Relaxed structures from a DFT study of the etch step (*C)3Si(OH) + HCl(g) → (*C)2SiCl(OH) + *CH (HCl breaking the Si-C back bond) on 4H-SiC(0001), with one OH on each top Si atom

They can include metastable forms, forms that only their symmetry keeps from distorting, and reference structures, such as a clean host or a free molecule. Many lattices were held, and may come from another functional. Learned potentials proposed many of the starting structures, and made any amorphous part.

A slab (48 C, 1 Cl, 25 H, 12 O and 48 Si atoms), relaxed in r2SCAN+rVV10 with the first 36 atoms held:
134
Lattice="10.6518 0 0 -5.3259 9.2248 0 0 0 27.5" pbc="T T F"
H 0 0 6
H 5.326 0 6
H 2.663 1.538 6
H 7.989 1.538 6
H 0 3.075 6
H 5.326 3.075 6
H -2.663 4.613 6
H 2.663 4.613 6
H 0 6.15 6
H 5.326 6.15 6
H -2.663 7.688 6
H 2.663 7.688 6
C 0 0 7.098
C 5.326 0 7.098
C 2.663 1.537 7.098
C 7.989 1.537 7.098
C 0 3.075 7.098
C 5.326 3.075 7.098
C -2.663 4.612 7.098
C 2.663 4.612 7.098
C 0 6.15 7.098
C 5.326 6.15 7.098
C -2.663 7.687 7.098
C 2.663 7.687 7.098
Si 3.551 0 7.729
Si 8.877 0 7.729
Si 0.888 1.537 7.729
Si 6.214 1.537 7.729
Si -1.775 3.075 7.729
Si 3.551 3.075 7.729
Si 0.888 4.612 7.729
Si 6.213 4.612 7.729
Si -1.775 6.15 7.729
Si 3.551 6.15 7.729
Si -4.438 7.687 7.729
Si 0.888 7.687 7.729
C 8.876 0 9.614
C 0.888 1.539 9.615
C 6.213 1.538 9.615
C 3.551 3.075 9.614
C 8.876 3.074 9.616
C 0.887 4.613 9.615
C 6.214 4.613 9.615
C -1.775 6.149 9.615
C 3.551 6.15 9.615
C -4.438 7.689 9.615
C 0.888 7.688 9.615
C -1.775 9.223 9.616
Si -0.001 0.002 10.243
Si 5.326 0 10.245
Si 2.664 1.537 10.242
Si 7.988 1.536 10.244
Si -0.001 3.076 10.243
Si 5.326 3.075 10.242
Si -2.663 4.612 10.245
Si 2.662 4.612 10.242
Si 0 6.151 10.244
Si 5.327 6.151 10.244
Si -2.663 7.685 10.245
Si 2.664 7.687 10.244
C -0.001 0.006 12.124
C 5.326 0.001 12.129
C 2.664 1.536 12.122
C 7.987 1.534 12.129
C -0.001 3.078 12.126
C 5.326 3.077 12.124
C -2.662 4.61 12.128
C 2.662 4.61 12.122
C 0.001 6.154 12.126
C 5.328 6.152 12.125
C -2.664 7.684 12.127
C 2.666 7.687 12.126
Si -0.889 1.543 12.762
Si 4.438 1.54 12.759
Si 1.775 3.071 12.757
Si 7.1 3.071 12.759
Si -0.885 4.618 12.761
Si 4.436 4.616 12.754
Si 1.778 6.149 12.761
Si 7.103 6.145 12.766
Si -0.889 7.689 12.764
Si 4.442 7.692 12.759
Si -3.551 9.223 12.756
Si 1.775 9.219 12.764
C 1.777 3.064 14.645
C 4.437 4.619 14.64
C 1.782 6.146 14.647
C 4.451 7.699 14.648
C -3.549 9.22 14.64
C 4.443 1.545 14.653
C -0.89 1.553 14.657
C 7.101 3.064 14.652
C -0.883 4.625 14.654
C 7.106 6.137 14.665
C -0.889 7.693 14.656
C 1.776 9.211 14.66
Si 0.013 0.018 15.255
Si 5.329 0.003 15.261
Si 2.672 1.527 15.254
Si 7.991 1.521 15.264
Si 0.012 3.092 15.262
Si 5.327 3.088 15.251
Si -2.654 4.596 15.258
Si 2.668 4.604 15.257
Si 0.007 6.158 15.273
Si 5.322 6.157 15.255
Si -2.66 7.684 15.271
Si 2.677 7.679 15.269
O 5.419 0.008 16.914
O 0.152 0.094 16.903
O 2.795 1.493 16.904
O 8.049 1.501 16.92
O 0.122 3.159 16.911
O 5.412 3.167 16.906
O 8.035 4.478 16.923
O 2.767 4.553 16.904
O -0.01 6.083 16.913
O 5.244 6.271 16.902
O -2.587 7.699 16.911
O 2.688 7.733 16.914
H 4.573 0.219 17.342
H 7.321 0.997 17.322
H 1.97 1.237 17.346
H 4.544 3.162 17.339
H -0.597 3.655 17.332
H 7.529 3.719 17.257
H 1.932 4.284 17.321
H 3.334 7.128 17.313
H 9.998 0.397 17.351
H 5.446 5.47 17.405
H 0.228 6.905 17.366
H -3.434 7.713 17.38
H -2.803 5.575 18.424
Cl -3.325 5.895 19.575

A slab (48 C, 1 Cl, 25 H, 12 O and 48 Si atoms), relaxed in r2SCAN+rVV10 with the first 36 atoms held:
134
Lattice="10.6518 0 0 -5.3259 9.2248 0 0 0 27.5" pbc="T T F"
H 0 0 6
H 5.326 0 6
H 2.663 1.538 6
H 7.989 1.538 6
H 0 3.075 6
H 5.326 3.075 6
H -2.663 4.613 6
H 2.663 4.613 6
H 0 6.15 6
H 5.326 6.15 6
H -2.663 7.688 6
H 2.663 7.688 6
C 0 0 7.098
C 5.326 0 7.098
C 2.663 1.537 7.098
C 7.989 1.537 7.098
C 0 3.075 7.098
C 5.326 3.075 7.098
C -2.663 4.612 7.098
C 2.663 4.612 7.098
C 0 6.15 7.098
C 5.326 6.15 7.098
C -2.663 7.687 7.098
C 2.663 7.687 7.098
Si 3.551 0 7.729
Si 8.877 0 7.729
Si 0.888 1.537 7.729
Si 6.214 1.537 7.729
Si -1.775 3.075 7.729
Si 3.551 3.075 7.729
Si 0.888 4.612 7.729
Si 6.213 4.612 7.729
Si -1.775 6.15 7.729
Si 3.551 6.15 7.729
Si -4.438 7.687 7.729
Si 0.888 7.687 7.729
C 8.877 0.001 9.611
C 0.888 1.539 9.61
C 6.213 1.538 9.612
C 3.552 3.073 9.611
C 8.873 3.079 9.62
C 0.888 4.614 9.61
C 6.214 4.614 9.62
C -1.776 6.148 9.62
C 3.557 6.15 9.619
C -4.437 7.688 9.62
C 0.888 7.688 9.611
C -1.778 9.218 9.62
Si 0 0.005 10.242
Si 5.326 0 10.243
Si 2.663 1.536 10.241
Si 7.987 1.536 10.243
Si 0.001 3.077 10.239
Si 5.326 3.073 10.243
Si 2.663 4.61 10.239
Si 0.003 6.152 10.241
Si 2.664 7.689 10.24
Si 7.986 4.616 10.254
Si 5.333 6.151 10.252
Si -2.666 7.68 10.254
C 0.001 0.007 12.118
C 5.325 0.003 12.119
C 2.664 1.533 12.115
C 7.987 1.535 12.12
C 0 3.078 12.112
C 5.327 3.077 12.121
C 2.663 4.609 12.112
C 0.004 6.155 12.116
C 2.664 7.687 12.113
C 7.986 4.616 12.161
C 5.335 6.153 12.157
C -2.668 7.675 12.161
Si 1.775 3.07 12.75
Si 1.771 0.007 12.763
Si -0.889 1.545 12.758
Si 4.437 1.541 12.761
Si 7.096 3.059 12.769
Si -0.87 4.617 12.757
Si 4.429 4.606 12.758
Si 1.781 6.147 12.754
Si 7.101 6.143 12.775
Si -0.875 7.692 12.766
Si 4.432 7.705 12.757
Si 1.774 9.22 12.757
C 1.776 0.01 14.638
C -0.885 1.553 14.641
C 4.443 1.555 14.645
C 1.78 3.061 14.626
C -0.855 4.619 14.628
C 4.421 4.612 14.63
C 1.784 6.144 14.629
C -0.866 7.703 14.641
C 4.426 7.721 14.629
C 1.774 9.215 14.639
C 7.101 3.045 14.653
C 7.1 6.14 14.813
Si 0.008 0.024 15.272
Si 5.343 0.027 15.263
Si 2.675 1.543 15.264
Si 8.004 1.504 15.273
Si 0.028 3.079 15.26
Si 5.327 3.094 15.281
Si -2.574 4.485 15.294
Si 2.649 4.594 15.259
Si 0.02 6.159 15.278
Si 5.187 6.169 15.283
Si 2.651 7.687 15.264
Si -2.595 7.787 15.309
H 7.098 6.103 15.931
O 0.114 0.105 16.904
O 5.462 0.063 16.901
O 8.139 1.422 16.904
O 2.764 1.498 16.901
O 0.14 3.149 16.897
O 5.411 3.167 16.908
O -2.378 4.414 16.888
O 2.727 4.512 16.896
O 0.031 6.109 16.907
O 5.028 6.257 16.883
O 2.626 7.692 16.902
O -2.545 7.874 16.911
H 9.974 0.471 17.333
H 2.009 1.062 17.33
H -0.636 3.568 17.313
H 1.927 4.131 17.296
H 0.552 6.798 17.343
H 3.327 7.14 17.295
H 4.636 0.286 17.359
H 7.347 1.113 17.37
H 4.616 3.5 17.353
H 5.679 6.115 17.646
H -2.864 7.267 17.64
H 7.764 4.829 17.65
Cl 7.019 6.016 18.946

A slab (48 C, 1 Cl, 25 H, 12 O and 48 Si atoms), relaxed in r2SCAN+rVV10 with the first 36 atoms held:
134
Lattice="10.6518 0 0 -5.3259 9.2248 0 0 0 27.5" pbc="T T F"
H 0 0 6
H 5.326 0 6
H 2.663 1.538 6
H 7.989 1.538 6
H 0 3.075 6
H 5.326 3.075 6
H -2.663 4.613 6
H 2.663 4.613 6
H 0 6.15 6
H 5.326 6.15 6
H -2.663 7.688 6
H 2.663 7.688 6
C 0 0 7.098
C 5.326 0 7.098
C 2.663 1.537 7.098
C 7.989 1.537 7.098
C 0 3.075 7.098
C 5.326 3.075 7.098
C -2.663 4.612 7.098
C 2.663 4.612 7.098
C 0 6.15 7.098
C 5.326 6.15 7.098
C -2.663 7.687 7.098
C 2.663 7.687 7.098
Si 3.551 0 7.729
Si 8.877 0 7.729
Si 0.888 1.537 7.729
Si 6.214 1.537 7.729
Si -1.775 3.075 7.729
Si 3.551 3.075 7.729
Si 0.888 4.612 7.729
Si 6.213 4.612 7.729
Si -1.775 6.15 7.729
Si 3.551 6.15 7.729
Si -4.438 7.687 7.729
Si 0.888 7.687 7.729
C 8.876 0.001 9.611
C 0.887 1.538 9.611
C 6.213 1.538 9.614
C 3.551 3.074 9.61
C 8.874 3.076 9.619
C 0.888 4.613 9.612
C 6.214 4.614 9.619
C -1.777 6.149 9.618
C 3.558 6.15 9.621
C -4.438 7.688 9.62
C 0.888 7.688 9.611
C -1.777 9.219 9.619
Si -0.003 0.004 10.244
Si 5.326 0.001 10.243
Si 2.663 1.537 10.239
Si 7.988 1.535 10.244
Si 0 3.074 10.24
Si 5.324 3.075 10.242
Si -2.665 4.614 10.248
Si 2.664 4.611 10.24
Si 0.002 6.152 10.24
Si 2.663 7.688 10.242
Si 5.335 6.152 10.256
Si -2.666 7.681 10.251
C -0.003 0.007 12.122
C 5.324 0.004 12.12
C 2.663 1.536 12.112
C 7.988 1.533 12.124
C 0 3.074 12.116
C 5.322 3.08 12.12
C -2.662 4.609 12.147
C 2.664 4.612 12.114
C 0 6.155 12.116
C 2.663 7.686 12.116
C 5.343 6.154 12.162
C -2.667 7.677 12.152
Si 1.776 3.073 12.749
Si -0.871 4.613 12.75
Si 1.77 0.009 12.756
Si -0.891 1.543 12.771
Si 4.435 1.543 12.758
Si 7.093 3.059 12.757
Si 4.431 4.614 12.764
Si -3.532 6.136 12.776
Si 1.776 6.148 12.754
Si -0.881 7.694 12.763
Si 4.431 7.702 12.763
Si 1.771 9.219 12.761
C 1.763 0.029 14.626
C 4.433 1.559 14.643
C 7.083 3.038 14.636
C 1.777 3.072 14.626
C -0.866 4.616 14.624
C 4.418 4.626 14.642
C 1.765 6.146 14.629
C -0.89 7.705 14.64
C 4.409 7.72 14.635
C 1.759 9.213 14.645
C -0.894 1.55 14.668
C 7.064 6.17 14.776
Si -0.007 0.014 15.283
Si 5.324 0.026 15.264
Si 7.984 1.498 15.294
Si 2.666 1.551 15.256
Si 0.028 3.077 15.266
Si 5.315 3.099 15.277
Si 8.081 4.431 15.28
Si 2.644 4.608 15.257
Si -0.002 6.165 15.277
Si 5.209 6.186 15.29
Si 2.633 7.686 15.268
Si -2.631 7.803 15.297
H -3.315 5.996 15.85
O 0.074 0.071 16.914
O 5.404 0.053 16.906
O 2.767 1.504 16.895
O 8.038 1.492 16.914
O 0.187 3.149 16.896
O 5.4 3.181 16.905
O -2.391 4.419 16.871
O 2.73 4.553 16.898
O -0.011 6.124 16.906
O 5.085 6.361 16.899
O 2.564 7.697 16.902
O -2.613 7.86 16.906
H 4.581 0.338 17.336
H 1.982 1.145 17.339
H 4.59 3.476 17.349
H 1.918 4.21 17.309
H 0.369 6.901 17.343
H 3.13 7.037 17.332
H 7.26 1.152 17.377
H -0.617 3.41 17.373
H 5.353 8.442 17.368
H 5.7 6.036 17.634
H -2.847 7.201 17.617
H 7.734 4.781 17.651
Cl 7.025 5.938 18.97

A slab (48 C, 1 Cl, 25 H, 12 O and 48 Si atoms), relaxed in r2SCAN+rVV10 with the first 36 atoms held:
134
Lattice="10.6518 0 0 -5.3259 9.2248 0 0 0 27.5" pbc="T T F"
H 0 0 6
H 5.326 0 6
H 2.663 1.538 6
H 7.989 1.538 6
H 0 3.075 6
H 5.326 3.075 6
H -2.663 4.613 6
H 2.663 4.613 6
H 0 6.15 6
H 5.326 6.15 6
H -2.663 7.688 6
H 2.663 7.688 6
C 0 0 7.098
C 5.326 0 7.098
C 2.663 1.537 7.098
C 7.989 1.537 7.098
C 0 3.075 7.098
C 5.326 3.075 7.098
C -2.663 4.612 7.098
C 2.663 4.612 7.098
C 0 6.15 7.098
C 5.326 6.15 7.098
C -2.663 7.687 7.098
C 2.663 7.687 7.098
Si 3.551 0 7.729
Si 8.877 0 7.729
Si 0.888 1.537 7.729
Si 6.214 1.537 7.729
Si -1.775 3.075 7.729
Si 3.551 3.075 7.729
Si 0.888 4.612 7.729
Si 6.213 4.612 7.729
Si -1.775 6.15 7.729
Si 3.551 6.15 7.729
Si -4.438 7.687 7.729
Si 0.888 7.687 7.729
C 0.888 1.539 9.615
C 6.214 1.539 9.614
C -1.775 3.074 9.615
C 3.551 3.073 9.615
C 0.888 4.614 9.614
C 6.214 4.613 9.615
C -1.775 6.149 9.615
C 3.551 6.148 9.615
C -4.438 7.688 9.615
C 0.888 7.689 9.614
C -1.775 9.223 9.615
C 3.552 9.224 9.615
Si 0.001 0.001 10.244
Si 5.327 0.002 10.243
Si 2.663 1.535 10.245
Si 7.989 1.536 10.243
Si 0.001 3.077 10.243
Si 5.326 3.076 10.243
Si -2.663 4.611 10.244
Si 2.663 4.61 10.243
Si 0 6.152 10.243
Si 5.327 6.151 10.243
Si -2.663 7.686 10.245
Si 2.664 7.686 10.242
C 0.002 0.004 12.127
C 5.328 0.005 12.124
C 2.663 1.531 12.129
C 7.99 1.534 12.124
C 0.002 3.08 12.124
C 5.327 3.079 12.125
C 2.664 4.607 12.124
C 7.99 4.608 12.125
C 0.001 6.154 12.123
C 5.327 6.154 12.125
C -2.662 7.684 12.128
C 2.664 7.683 12.123
Si -0.886 1.545 12.756
Si 4.44 1.543 12.761
Si 1.777 3.068 12.76
Si 7.102 3.069 12.759
Si -0.886 4.619 12.759
Si 4.439 4.618 12.759
Si 1.776 6.143 12.758
Si 7.103 6.144 12.761
Si -0.885 7.694 12.759
Si 4.438 7.692 12.758
Si -3.55 9.218 12.767
Si 1.777 9.218 12.758
C -0.88 1.556 14.645
C -0.881 4.63 14.65
C 4.445 4.627 14.648
C 1.783 6.133 14.646
C -0.879 7.705 14.647
C 4.444 7.702 14.648
C 1.784 9.208 14.648
C 4.445 1.553 14.651
C 1.782 3.058 14.651
C 7.108 3.058 14.651
C 7.109 6.133 14.651
C -3.546 9.207 14.668
Si 0.004 0.017 15.25
Si 5.342 0.019 15.26
Si 2.679 1.522 15.266
Si 8.002 1.519 15.253
Si 0.014 3.097 15.258
Si 5.339 3.094 15.262
Si -2.649 4.593 15.262
Si 2.677 4.595 15.259
Si 0.016 6.17 15.259
Si 5.339 6.166 15.258
Si -2.644 7.662 15.267
Si 2.675 7.666 15.261
O 0.02 0.13 16.916
O 5.46 0.091 16.907
O 8.126 1.441 16.904
O 2.811 1.47 16.913
O 0.12 3.164 16.907
O 5.453 3.166 16.908
O -2.537 4.521 16.909
O 2.787 4.531 16.907
O 0.127 6.242 16.907
O 5.456 6.235 16.901
O -2.497 7.591 16.909
O 2.776 7.596 16.907
H 9.858 0.568 17.239
H 4.66 0.432 17.338
H 7.335 1.072 17.331
H -0.675 3.535 17.326
H 4.648 3.504 17.334
H 1.979 4.202 17.333
H 7.309 4.182 17.334
H -0.667 6.618 17.322
H 1.974 7.24 17.323
H 2.006 1.211 17.383
H 4.644 6.512 17.354
H -3.235 7.19 17.395
H -4.817 8.561 18.385
Cl -4.461 8.112 19.565

A slab (48 C, 1 Cl, 25 H, 12 O and 48 Si atoms), relaxed in r2SCAN+rVV10 with the first 36 atoms held:
134
Lattice="10.6518 0 0 -5.3259 9.2248 0 0 0 27.5" pbc="T T F"
H 0 0 6
H 5.326 0 6
H 2.663 1.538 6
H 7.989 1.538 6
H 0 3.075 6
H 5.326 3.075 6
H -2.663 4.613 6
H 2.663 4.613 6
H 0 6.15 6
H 5.326 6.15 6
H -2.663 7.688 6
H 2.663 7.688 6
C 0 0 7.098
C 5.326 0 7.098
C 2.663 1.537 7.098
C 7.989 1.537 7.098
C 0 3.075 7.098
C 5.326 3.075 7.098
C -2.663 4.612 7.098
C 2.663 4.612 7.098
C 0 6.15 7.098
C 5.326 6.15 7.098
C -2.663 7.687 7.098
C 2.663 7.687 7.098
Si 3.551 0 7.729
Si 8.877 0 7.729
Si 0.888 1.537 7.729
Si 6.214 1.537 7.729
Si -1.775 3.075 7.729
Si 3.551 3.075 7.729
Si 0.888 4.612 7.729
Si 6.213 4.612 7.729
Si -1.775 6.15 7.729
Si 3.551 6.15 7.729
Si -4.438 7.687 7.729
Si 0.888 7.687 7.729
C 3.551 0.001 9.615
C 8.877 0.001 9.614
C 0.887 1.537 9.616
C 6.214 1.536 9.615
C -1.775 3.076 9.616
C 3.551 3.076 9.614
C 0.887 4.611 9.616
C 6.215 4.612 9.616
C -1.775 6.151 9.616
C 3.551 6.151 9.615
C -4.438 7.687 9.615
C 0.887 7.686 9.615
Si 0 -0.001 10.244
Si 2.663 1.539 10.242
Si 7.989 1.538 10.244
Si -0.001 3.074 10.247
Si 5.326 3.074 10.242
Si -2.661 4.614 10.247
Si 2.663 4.613 10.243
Si 0 6.147 10.245
Si 5.327 6.148 10.243
Si -2.663 7.689 10.243
Si 2.663 7.689 10.243
Si 0 9.223 10.242
C 2.663 1.542 12.123
C 7.989 1.54 12.126
C -0.001 3.072 12.131
C 5.327 3.071 12.123
C -2.66 4.616 12.131
C 2.664 4.616 12.123
C 0.001 6.146 12.129
C 5.327 6.146 12.124
C -2.664 7.691 12.124
C 2.664 7.692 12.124
C 0 9.221 12.124
C 5.326 9.223 12.125
Si 1.775 0.007 12.758
Si 7.101 0.004 12.759
Si 4.438 1.533 12.755
Si 9.764 1.532 12.765
Si 1.776 3.081 12.76
Si 7.102 3.079 12.76
Si -0.886 4.608 12.773
Si 4.439 4.608 12.757
Si -3.55 6.155 12.763
Si 1.779 6.155 12.759
Si -0.889 7.682 12.757
Si 4.44 7.682 12.757
C 1.78 0.019 14.646
C 4.443 1.526 14.646
C 1.782 3.091 14.65
C 7.106 3.089 14.645
C 4.443 4.599 14.647
C 1.783 6.166 14.648
C -0.888 7.678 14.645
C 4.444 7.673 14.645
C 7.102 0.014 14.654
C 9.767 1.524 14.66
C -0.88 4.603 14.677
C -3.547 6.166 14.654
Si 0.004 9.213 15.247
Si 2.675 1.556 15.254
Si 7.995 1.558 15.266
Si 0.016 3.058 15.27
Si 5.339 3.062 15.256
Si -2.66 4.629 15.276
Si 2.676 4.632 15.257
Si 0.007 6.147 15.261
Si 5.336 6.134 15.26
Si -2.656 7.706 15.265
Si 2.677 7.708 15.258
Si -5.313 9.206 15.26
O 2.808 1.615 16.905
O 8.066 1.596 16.916
O 0.181 3.006 16.91
O 5.438 2.996 16.905
O -2.614 4.629 16.914
O 2.802 4.7 16.906
O 0.057 6.12 16.918
O 5.423 6.073 16.909
O -2.564 7.787 16.91
O 2.778 7.8 16.911
O -5.192 9.126 16.907
O 0.075 9.119 16.91
H 2.002 1.934 17.344
H 7.315 2.061 17.32
H 4.61 2.712 17.326
H 7.256 5.009 17.344
H 4.624 5.707 17.322
H 0.036 7.002 17.319
H -3.385 8.107 17.318
H 2.161 8.43 17.311
H 4.676 8.737 17.328
H -0.801 9.154 17.328
H -0.616 2.785 17.415
H 1.994 4.977 17.365
H -0.844 5.081 18.404
Cl -0.817 4.711 19.646

A slab (48 C, 1 Cl, 25 H, 12 O and 48 Si atoms), relaxed in r2SCAN+rVV10 with the first 36 atoms held:
134
Lattice="10.6518 0 0 -5.3259 9.2248 0 0 0 27.5" pbc="T T F"
H 0 0 6
H 5.326 0 6
H 2.663 1.538 6
H 7.989 1.538 6
H 0 3.075 6
H 5.326 3.075 6
H -2.663 4.613 6
H 2.663 4.613 6
H 0 6.15 6
H 5.326 6.15 6
H -2.663 7.688 6
H 2.663 7.688 6
C 0 0 7.098
C 5.326 0 7.098
C 2.663 1.537 7.098
C 7.989 1.537 7.098
C 0 3.075 7.098
C 5.326 3.075 7.098
C -2.663 4.612 7.098
C 2.663 4.612 7.098
C 0 6.15 7.098
C 5.326 6.15 7.098
C -2.663 7.687 7.098
C 2.663 7.687 7.098
Si 3.551 0 7.729
Si 8.877 0 7.729
Si 0.888 1.537 7.729
Si 6.214 1.537 7.729
Si -1.775 3.075 7.729
Si 3.551 3.075 7.729
Si 0.888 4.612 7.729
Si 6.213 4.612 7.729
Si -1.775 6.15 7.729
Si 3.551 6.15 7.729
Si -4.438 7.687 7.729
Si 0.888 7.687 7.729
C 3.55 -0.001 9.615
C 8.876 0.002 9.614
C 0.887 1.538 9.614
C 6.214 1.537 9.615
C -1.776 3.077 9.616
C 3.551 3.075 9.614
C 0.887 4.611 9.615
C 6.215 4.611 9.616
C -1.776 6.15 9.616
C 3.552 6.15 9.615
C -4.439 7.687 9.616
C 0.888 7.686 9.614
Si -0.001 0.001 10.243
Si 2.663 1.538 10.241
Si 7.989 1.54 10.244
Si -0.001 3.074 10.245
Si 5.326 3.074 10.244
Si -2.663 4.614 10.249
Si 2.663 4.613 10.243
Si 0 6.149 10.243
Si 5.328 6.148 10.245
Si -2.665 7.686 10.245
Si 2.663 7.688 10.241
Si 0.001 9.223 10.242
C 10.65 0 12.123
C 2.662 1.539 12.121
C 7.988 1.542 12.127
C -0.002 3.071 12.129
C 5.326 3.072 12.125
C -2.661 4.615 12.136
C 2.662 4.615 12.123
C 0 6.148 12.125
C 5.329 6.145 12.128
C -2.666 7.687 12.128
C 2.664 7.69 12.12
C 0.001 9.221 12.122
Si 1.774 0.004 12.756
Si 7.104 0.003 12.756
Si 4.437 1.532 12.754
Si 9.761 1.533 12.766
Si 1.775 3.078 12.755
Si 7.098 3.078 12.766
Si -0.883 4.61 12.767
Si 4.437 4.608 12.76
Si -3.551 6.151 12.774
Si 1.776 6.155 12.757
Si -0.889 7.685 12.755
Si 4.44 7.684 12.754
C 1.775 0.008 14.643
C 7.108 0.005 14.646
C 4.438 1.521 14.641
C 1.778 3.083 14.643
C 4.436 4.599 14.65
C 1.776 6.161 14.646
C -0.891 7.681 14.645
C 4.446 7.677 14.634
C 9.756 1.526 14.666
C 7.095 3.084 14.659
C -0.875 4.604 14.662
C -3.548 6.151 14.682
Si 0.005 9.207 15.244
Si 2.669 1.545 15.251
Si 7.976 1.546 15.267
Si 0.014 3.057 15.265
Si 5.32 3.057 15.267
Si -2.651 4.605 15.279
Si 2.665 4.624 15.252
Si 0.002 6.146 15.26
Si 5.321 6.135 15.267
Si -2.664 7.697 15.261
Si 2.675 7.69 15.258
Si 5.327 9.212 15.259
O 7.939 1.546 16.926
O 2.748 1.588 16.904
O 0.169 2.982 16.91
O 5.362 2.969 16.911
O 8.009 4.444 16.913
O 2.766 4.668 16.904
O -0.005 6.091 16.914
O 5.301 6.12 16.922
O -2.732 7.668 16.91
O 2.661 7.659 16.905
O -0.039 9.056 16.897
O 5.275 9.213 16.913
H 1.947 1.974 17.298
H 7.57 2.365 17.298
H 4.517 2.693 17.303
H 1.962 4.986 17.344
H 4.481 5.724 17.272
H 0.175 6.955 17.319
H 3.289 8.272 17.317
H -4.779 8.569 17.326
H 5.936 0.376 17.364
H -0.581 2.584 17.373
H -2.174 5.114 17.432
H -2.18 8.323 17.362
H 6.382 5.992 18.395
Cl 6.896 5.975 19.595

A slab (48 C, 1 Cl, 25 H, 12 O and 48 Si atoms), relaxed in r2SCAN+rVV10 with the first 36 atoms held:
134
Lattice="10.6518 0 0 -5.3259 9.2248 0 0 0 27.5" pbc="T T F"
H 0 0 6
H 5.326 0 6
H 2.663 1.538 6
H 7.989 1.538 6
H 0 3.075 6
H 5.326 3.075 6
H -2.663 4.613 6
H 2.663 4.613 6
H 0 6.15 6
H 5.326 6.15 6
H -2.663 7.688 6
H 2.663 7.688 6
C 0 0 7.098
C 5.326 0 7.098
C 2.663 1.537 7.098
C 7.989 1.537 7.098
C 0 3.075 7.098
C 5.326 3.075 7.098
C -2.663 4.612 7.098
C 2.663 4.612 7.098
C 0 6.15 7.098
C 5.326 6.15 7.098
C -2.663 7.687 7.098
C 2.663 7.687 7.098
Si 3.551 0 7.729
Si 8.877 0 7.729
Si 0.888 1.537 7.729
Si 6.214 1.537 7.729
Si -1.775 3.075 7.729
Si 3.551 3.075 7.729
Si 0.888 4.612 7.729
Si 6.213 4.612 7.729
Si -1.775 6.15 7.729
Si 3.551 6.15 7.729
Si -4.438 7.687 7.729
Si 0.888 7.687 7.729
C 8.876 0 9.615
C 0.888 1.539 9.615
C 6.213 1.538 9.615
C 3.551 3.075 9.614
C 8.876 3.074 9.616
C 0.887 4.613 9.615
C 6.214 4.613 9.615
C -1.775 6.149 9.615
C 3.551 6.15 9.615
C -4.438 7.689 9.615
C 0.888 7.688 9.616
C -1.775 9.223 9.615
Si -0.001 0.002 10.243
Si 5.326 0 10.245
Si 2.664 1.537 10.242
Si 7.988 1.536 10.245
Si -0.001 3.076 10.243
Si 5.326 3.076 10.242
Si -2.663 4.612 10.245
Si 2.662 4.612 10.242
Si 0 6.151 10.244
Si 5.327 6.151 10.243
Si -2.663 7.686 10.244
Si 2.664 7.687 10.244
C -0.001 0.006 12.124
C 5.326 0.001 12.129
C 2.665 1.536 12.122
C 7.987 1.534 12.128
C -0.001 3.078 12.125
C 5.326 3.077 12.124
C -2.662 4.61 12.128
C 2.662 4.61 12.122
C 0.001 6.154 12.126
C 5.328 6.152 12.125
C -2.664 7.684 12.126
C 2.666 7.686 12.126
Si -0.889 1.544 12.762
Si 4.439 1.541 12.759
Si 1.775 3.071 12.757
Si 7.1 3.071 12.759
Si -0.885 4.618 12.762
Si 4.436 4.617 12.753
Si 1.777 6.149 12.761
Si 7.102 6.146 12.765
Si -0.889 7.689 12.764
Si 4.442 7.692 12.759
Si -3.551 9.223 12.755
Si 1.775 9.219 12.764
C 1.777 3.064 14.645
C 4.437 4.621 14.64
C 1.781 6.145 14.647
C 4.451 7.7 14.65
C -3.548 9.221 14.638
C 4.443 1.547 14.653
C -0.889 1.553 14.656
C 7.102 3.063 14.653
C -0.884 4.625 14.654
C 7.105 6.137 14.662
C -0.89 7.694 14.656
C 1.775 9.21 14.659
Si 5.329 3.09 15.249
Si 0.014 0.02 15.254
Si 5.329 0.004 15.261
Si 2.672 1.527 15.253
Si 7.992 1.52 15.265
Si 0.011 3.092 15.262
Si -2.654 4.597 15.256
Si 2.668 4.604 15.256
Si 0.006 6.159 15.274
Si 5.323 6.159 15.255
Si -2.661 7.685 15.269
Si 2.675 7.679 15.269
O 5.416 0.011 16.915
O 0.155 0.094 16.903
O 2.795 1.49 16.904
O 8.06 1.486 16.919
O 0.125 3.16 16.911
O 5.42 3.178 16.906
O 8.039 4.482 16.92
O 2.769 4.552 16.904
O -0.016 6.09 16.914
O 5.251 6.27 16.904
O -2.593 7.703 16.909
O 2.679 7.733 16.914
H 4.574 0.246 17.337
H 10.002 0.401 17.35
H 7.332 0.984 17.323
H 1.972 1.224 17.343
H 4.552 3.199 17.34
H -0.615 3.623 17.335
H 7.459 3.784 17.266
H 1.933 4.284 17.321
H 3.308 7.114 17.318
H 5.462 5.47 17.402
H 0.199 6.918 17.365
H -3.443 7.728 17.372
H -2.712 5.611 18.426
Cl -3.193 5.923 19.595
